Relaxed structures: Fm-3m PbS(111) on Pnma BaCu2Se2(101)

4 cells of PbS(111) on 1 of BaCu2Se2(101), with [10-1] along [010]; the film is strained by −0.7% and −1.4% in the plane and +1.3% along its normal. The learned potential PET-MAD placed the film on the substrate, for up to three pairs of terminations. DFT then relaxed up to 6 Å on each side of the interface, with the rest of the substrate held and the rest of the film rigid, and the same atoms of each slab alone.

The interface (16 Ba, 32 Cu, 28 Pb, 28 S and 32 Se atoms), relaxed in r2SCAN+rVV10:
136
Lattice="4.1754 0 0 0 14.3544 0 0 0 67.2" pbc="T T F"
Se 1.056 13.935 7.062
Se 3.129 6.117 7.375
Cu 3.143 0.477 7.765
Ba 1.041 3.623 7.925
Cu 3.129 8.216 8.49
Cu 1.04 6.743 8.588
Ba 3.129 11.834 8.931
Se 1.045 9.258 9.307
Cu 1.048 0.374 9.369
Se 3.131 1.86 9.782
Se 1.043 5.265 10.617
Cu 3.131 4.032 10.853
Se 1.043 13.001 11.11
Cu 1.044 10.412 11.507
Ba 3.129 7.47 11.568
Ba 1.044 1.601 12.428
Cu 3.131 12.97 12.373
Se 3.131 10.409 12.827
Cu 1.044 5.1 13.157
Se 3.131 3.861 13.384
Se 1.044 7.348 14.172
Se 3.131 14.252 14.481
Cu 3.131 8.717 14.671
Ba 1.044 11.634 14.954
Cu 3.131 2.238 15.288
Cu 1.044 0.56 15.778
Ba 3.131 5.519 16.112
Cu 1.044 8.435 16.396
Se 1.044 2.9 16.586
Se 3.131 9.804 16.895
Se 1.044 13.291 17.683
Cu 3.131 12.053 17.91
Se 1.044 6.743 18.24
Ba 3.131 1.198 18.639
Cu 1.044 4.182 18.694
Cu 3.131 6.669 19.496
Ba 1.044 9.654 19.552
Se 3.131 4.108 19.951
Cu 1.044 13.153 20.28
Se 3.131 11.915 20.508
Se 1.044 1.047 21.296
Se 3.131 7.951 21.604
Cu 3.131 2.416 21.794
Ba 1.044 5.332 22.078
Cu 3.131 10.291 22.412
Cu 1.044 8.613 22.902
Ba 3.131 13.572 23.236
Cu 1.044 2.134 23.52
Se 1.044 10.953 23.71
Se 3.131 3.503 24.018
Se 1.044 6.99 24.806
Cu 3.131 5.751 25.034
Se 1.044 0.442 25.363
Ba 3.131 9.251 25.762
Cu 1.044 12.235 25.818
Cu 3.131 0.368 26.62
Ba 1.044 3.352 26.675
Se 3.131 12.161 27.074
Cu 1.044 6.851 27.404
Se 3.131 5.613 27.631
Se 1.044 9.1 28.419
Se 3.131 1.65 28.728
Cu 3.131 10.469 28.918
Ba 1.044 13.385 29.202
Cu 3.118 4.035 29.53
Cu 1.04 2.328 29.977
Ba 3.134 7.446 30.304
Se 1.026 4.668 30.886
Se 3.137 11.472 31.055
Cu 1.048 10.644 31.774
Se 1.017 0.625 31.979
Cu 3.09 13.655 32.22
Ba 3.11 2.844 32.703
Se 1.068 8.468 32.843
Cu 1.011 5.743 33.146
Cu 0.991 12.83 33.392
Cu 3.165 7.433 33.481
Se 3.072 5.321 34.522
Se 3.073 12.608 34.568
Ba 0.981 10.33 35.651
Pb 0.993 6.853 36.245
Pb 0.967 0.185 36.293
S 3.069 8.665 37.446
S 3.056 1.398 37.754
S 0.967 12.384 37.896
S 0.967 4.984 38.024
Pb 0.966 2.585 39.544
Pb 3.055 6.181 39.539
Pb 3.053 13.439 39.542
Pb 0.962 9.77 39.605
S 3.054 3.867 41.245
S 3.055 10.964 41.207
S 0.965 7.502 41.327
S 0.965 0.286 41.372
Pb 3.053 1.46 43.032
Pb 0.965 5.049 43.032
Pb 3.053 8.637 43.032
Pb 0.965 12.226 43.032
S 0.965 2.656 44.77
S 3.053 6.245 44.77
S 0.965 9.834 44.77
S 3.053 13.422 44.77
Pb 0.965 0.264 46.509
Pb 3.053 3.853 46.509
Pb 0.965 7.441 46.509
Pb 3.053 11.03 46.509
S 3.053 1.46 48.247
S 0.965 5.049 48.247
S 3.053 8.637 48.247
S 0.965 12.226 48.247
Pb 0.965 2.656 49.985
Pb 3.053 6.245 49.985
Pb 0.965 9.834 49.985
Pb 3.053 13.422 49.985
S 0.965 0.264 51.724
S 3.053 3.853 51.724
S 0.965 7.441 51.724
S 3.053 11.03 51.724
Pb 3.053 1.46 53.462
Pb 0.965 5.049 53.462
Pb 3.053 8.637 53.462
Pb 0.965 12.226 53.462
S 0.966 2.575 55.163
S 0.966 9.753 55.163
S 3.055 6.307 55.266
S 3.055 13.485 55.266
Pb 0.969 0.251 56.948
Pb 0.969 7.428 56.948
Pb 3.055 3.882 56.97
Pb 3.055 11.059 56.97
S 0.971 4.935 58.607
S 0.971 12.112 58.607
S 3.057 1.597 58.838
S 3.057 8.774 58.838
Pb 0.97 2.818 60.146
Pb 0.97 9.995 60.146

The strained slab of Fm-3m PbS(111) alone (28 Pb and 28 S atoms), relaxed in r2SCAN+rVV10:
56
Lattice="4.1754 0 0 0 14.3544 0 0 0 38.4" pbc="T T F"
Pb 0.958 0.104 7.361
Pb 0.957 7.282 7.362
S 3.045 1.347 8.645
S 3.045 8.525 8.644
S 0.957 5.123 8.856
S 0.958 12.299 8.855
Pb 0.958 2.654 10.532
Pb 3.045 6.191 10.484
Pb 0.957 9.83 10.532
Pb 3.046 13.366 10.483
S 3.044 3.787 12.189
S 3.044 10.964 12.189
S 0.957 0.318 12.294
S 0.957 7.495 12.294
Pb 3.044 1.448 13.985
Pb 0.956 5.036 13.985
Pb 3.044 8.625 13.985
Pb 0.956 12.213 13.985
S 0.956 2.644 15.723
S 3.044 6.232 15.723
S 0.956 9.821 15.723
S 3.044 13.409 15.723
Pb 0.956 0.251 17.462
Pb 3.044 3.84 17.462
Pb 0.956 7.428 17.462
Pb 3.044 11.017 17.462
S 3.044 1.448 19.2
S 0.956 5.036 19.2
S 3.044 8.625 19.2
S 0.956 12.213 19.2
Pb 0.956 2.644 20.938
Pb 3.044 6.232 20.938
Pb 0.956 9.821 20.938
Pb 3.044 13.409 20.938
S 0.956 0.251 22.677
S 3.044 3.84 22.677
S 0.956 7.428 22.677
S 3.044 11.017 22.677
Pb 3.044 1.448 24.415
Pb 0.956 5.036 24.415
Pb 3.044 8.625 24.415
Pb 0.956 12.213 24.415
S 0.957 2.563 26.115
S 0.957 9.74 26.115
S 3.046 6.295 26.218
S 3.046 13.472 26.218
Pb 0.96 0.238 27.901
Pb 3.046 3.869 27.923
Pb 0.96 7.415 27.901
Pb 3.046 11.046 27.923
S 0.962 4.922 29.56
S 0.962 12.099 29.56
S 3.047 1.584 29.791
S 3.047 8.761 29.791
Pb 0.961 2.805 31.099
Pb 0.961 9.982 31.099

The interface (16 Ba, 32 Cu, 28 Pb, 28 S and 32 Se atoms), relaxed in r2SCAN+rVV10:
136
Lattice="4.1754 0 0 0 14.3544 0 0 0 67.2" pbc="T T F"
Se 1.04 11.681 6.991
Se 1.054 5.332 7.326
Cu 3.125 10.805 7.733
Ba 3.13 13.867 8.182
Cu 1.041 3.328 8.48
Cu 3.14 5.089 8.526
Ba 1.041 7.904 9.059
Se 3.129 2.401 9.326
Cu 1.042 11.436 9.553
Se 3.131 10.132 10.025
Se 1.045 13.659 10.732
Se 3.131 6.225 10.978
Cu 3.135 0.751 11.207
Ba 1.043 3.608 11.572
Cu 3.13 8.49 11.945
Cu 1.044 6.862 12.35
Ba 3.131 11.82 12.684
Cu 1.044 0.382 12.968
Se 1.044 9.201 13.158
Se 3.131 1.751 13.466
Se 1.044 5.238 14.255
Cu 3.131 4 14.482
Se 1.044 13.045 14.811
Ba 3.131 7.499 15.21
Cu 1.044 10.483 15.266
Ba 1.044 1.601 16.123
Cu 3.131 12.97 16.068
Se 3.131 10.409 16.522
Cu 1.044 5.1 16.852
Se 3.131 3.861 17.079
Se 1.044 7.348 17.867
Se 3.131 14.252 18.176
Cu 3.131 8.717 18.366
Ba 1.044 11.634 18.65
Cu 3.131 2.238 18.984
Cu 1.044 0.56 19.474
Ba 3.131 5.519 19.808
Cu 1.044 8.435 20.091
Se 1.044 2.9 20.282
Se 3.131 9.804 20.59
Se 1.044 13.291 21.378
Cu 3.131 12.053 21.605
Se 1.044 6.743 21.935
Ba 3.131 1.198 22.334
Cu 1.044 4.182 22.389
Cu 3.131 6.669 23.192
Ba 1.044 9.654 23.247
Se 3.131 4.108 23.646
Cu 1.044 13.153 23.976
Se 3.131 11.915 24.203
Se 1.044 1.047 24.991
Se 3.131 7.951 25.299
Cu 3.131 2.416 25.49
Ba 1.044 5.332 25.773
Cu 3.131 10.291 26.107
Cu 1.044 8.613 26.597
Ba 3.131 13.572 26.931
Cu 1.044 2.134 27.215
Se 1.044 10.953 27.405
Se 3.131 3.503 27.714
Se 1.044 6.99 28.502
Cu 3.131 5.751 28.729
Se 1.044 0.442 29.059
Ba 3.131 9.251 29.457
Cu 1.044 12.235 29.513
Ba 1.044 3.384 30.343
Cu 3.131 0.387 30.361
Se 3.131 12.168 30.765
Cu 1.043 6.797 31.081
Se 3.131 5.605 31.288
Se 1.043 8.985 32.111
Se 3.131 1.579 32.552
Cu 3.133 10.453 32.559
Ba 1.044 13.393 32.934
Cu 3.131 4.044 33.249
Cu 1.044 2.548 33.467
Ba 3.13 7.197 34.12
Cu 1.045 10.411 34.064
Se 1.044 4.71 34.438
Se 3.131 11.483 34.753
Pb 1.035 2.003 36.383
Pb 1.038 9.3 36.509
S 3.126 7.811 37.542
S 3.122 0.69 37.691
S 1.033 4.063 38.031
S 1.037 11.293 38.096
Pb 3.122 2.955 39.586
Pb 1.035 6.51 39.551
Pb 1.036 13.784 39.584
Pb 3.124 10.149 39.658
S 3.123 5.406 41.234
S 3.123 12.542 41.246
S 1.034 1.675 41.421
S 1.036 8.86 41.419
Pb 3.123 0.538 43.069
Pb 1.035 4.126 43.069
Pb 3.123 7.715 43.069
Pb 1.035 11.303 43.069
S 3.123 2.93 44.807
S 1.035 6.519 44.807
S 3.123 10.107 44.807
S 1.035 13.696 44.807
Pb 1.035 1.734 46.545
Pb 3.123 5.322 46.545
Pb 1.035 8.911 46.545
Pb 3.123 12.5 46.545
S 3.123 0.538 48.283
S 1.035 4.126 48.283
S 3.123 7.715 48.283
S 1.035 11.303 48.283
Pb 3.123 2.93 50.022
Pb 1.035 6.519 50.022
Pb 3.123 10.107 50.022
Pb 1.035 13.696 50.022
S 1.035 1.734 51.76
S 3.123 5.322 51.76
S 1.035 8.911 51.76
S 3.123 12.5 51.76
Pb 3.123 0.538 53.498
Pb 1.035 4.126 53.498
Pb 3.123 7.715 53.498
Pb 1.035 11.303 53.498
S 1.036 6.6 55.199
S 1.036 13.777 55.199
S 3.125 2.868 55.302
S 3.125 10.045 55.302
Pb 1.039 1.747 56.985
Pb 3.125 5.293 57.007
Pb 1.039 8.924 56.985
Pb 3.125 12.471 57.007
S 1.041 4.24 58.643
S 1.041 11.418 58.643
S 3.126 0.401 58.875
S 3.126 7.578 58.875
Pb 1.04 6.357 60.182
Pb 1.04 13.534 60.182

The interface (16 Ba, 32 Cu, 28 Pb, 28 S and 32 Se atoms), relaxed in r2SCAN+rVV10:
136
Lattice="4.1754 0 0 0 14.3544 0 0 0 67.2" pbc="T T F"
Se 1.048 4.596 6.55
Cu 3.134 5.086 7.413
Ba 1.041 7.758 7.524
Se 3.13 10.173 8.157
Cu 1.043 11.342 8.384
Se 1.047 13.693 9.019
Se 3.133 6.285 9.564
Cu 3.135 0.284 9.739
Ba 1.044 3.599 9.748
Cu 3.128 8.693 10.18
Cu 1.044 6.883 10.787
Ba 3.13 11.788 11.08
Cu 1.043 0.345 11.323
Se 1.043 9.238 11.504
Se 3.132 1.825 11.656
Se 1.044 5.238 12.59
Cu 3.131 4 12.817
Se 1.044 13.045 13.147
Ba 3.131 7.499 13.546
Cu 1.044 10.483 13.601
Cu 3.131 12.97 14.404
Ba 1.044 1.601 14.459
Se 3.131 10.409 14.858
Cu 1.044 5.1 15.188
Se 3.131 3.861 15.415
Se 1.044 7.348 16.203
Se 3.131 14.252 16.511
Cu 3.131 8.717 16.702
Ba 1.044 11.634 16.985
Cu 3.131 2.238 17.319
Cu 1.044 0.56 17.809
Ba 3.131 5.519 18.143
Cu 1.044 8.435 18.427
Se 1.044 2.9 18.617
Se 3.131 9.804 18.925
Se 1.044 13.291 19.713
Cu 3.131 12.053 19.941
Se 1.044 6.743 20.27
Ba 3.131 1.198 20.669
Cu 1.044 4.182 20.725
Cu 3.131 6.669 21.527
Ba 1.044 9.654 21.583
Se 3.131 4.108 21.981
Cu 1.044 13.153 22.311
Se 3.131 11.915 22.538
Se 1.044 1.047 23.326
Se 3.131 7.951 23.635
Cu 3.131 2.416 23.825
Ba 1.044 5.332 24.109
Cu 3.131 10.291 24.443
Cu 1.044 8.613 24.933
Ba 3.131 13.572 25.267
Cu 1.044 2.134 25.55
Se 1.044 10.953 25.741
Se 3.131 3.503 26.049
Se 1.044 6.99 26.837
Cu 3.131 5.751 27.064
Se 1.044 0.442 27.394
Ba 3.131 9.251 27.793
Cu 1.044 12.235 27.848
Cu 3.131 0.368 28.651
Ba 1.044 3.352 28.706
Se 3.131 12.161 29.105
Cu 1.044 6.851 29.435
Se 3.131 5.613 29.662
Se 1.043 9.093 30.511
Se 3.132 1.625 30.754
Cu 3.132 10.57 30.963
Ba 1.044 13.442 31.198
Cu 3.129 3.963 31.579
Cu 1.045 2.18 32.147
Ba 3.13 7.322 32.311
Cu 1.046 10.568 32.512
Se 1.042 4.538 32.774
Se 3.133 11.461 33.29
Cu 3.131 13.81 33.953
Se 1.044 0.635 34.107
Cu 1.042 6.045 34.644
Ba 3.13 3 35.033
Se 3.129 6.884 35.383
Pb 1.037 12.198 36.759
Pb 1.04 5.162 37.168
S 3.125 10.994 38.143
S 1.038 0.067 38.271
S 3.127 3.625 38.255
S 1.038 7.237 38.619
Pb 3.125 13.34 39.922
Pb 1.038 2.432 40.069
Pb 1.038 9.763 40.08
Pb 3.126 6.118 40.188
S 3.126 8.527 41.742
S 3.126 1.305 41.782
S 1.038 12.011 41.809
S 1.038 4.808 41.901
Pb 1.038 0.092 43.54
Pb 3.126 3.681 43.54
Pb 1.038 7.269 43.54
Pb 3.126 10.858 43.54
S 1.038 2.485 45.279
S 3.126 6.073 45.279
S 1.038 9.662 45.279
S 3.126 13.25 45.279
Pb 3.126 1.288 47.017
Pb 1.038 4.877 47.017
Pb 3.126 8.466 47.017
Pb 1.038 12.054 47.017
S 1.038 0.092 48.755
S 3.126 3.681 48.755
S 1.038 7.269 48.755
S 3.126 10.858 48.755
Pb 1.038 2.485 50.493
Pb 3.126 6.073 50.493
Pb 1.038 9.662 50.493
Pb 3.126 13.25 50.493
S 3.126 1.288 52.232
S 1.038 4.877 52.232
S 3.126 8.466 52.232
S 1.038 12.054 52.232
Pb 1.038 0.092 53.97
Pb 3.126 3.681 53.97
Pb 1.038 7.269 53.97
Pb 3.126 10.858 53.97
S 1.039 2.565 55.671
S 1.039 9.743 55.671
S 3.128 6.011 55.774
S 3.128 13.188 55.774
Pb 3.128 1.259 57.478
Pb 1.042 4.89 57.456
Pb 3.128 8.436 57.478
Pb 1.042 12.067 57.456
S 1.044 0.206 59.115
S 1.044 7.384 59.115
S 3.13 3.544 59.346
S 3.13 10.721 59.346
Pb 1.043 2.323 60.654
Pb 1.043 9.5 60.654
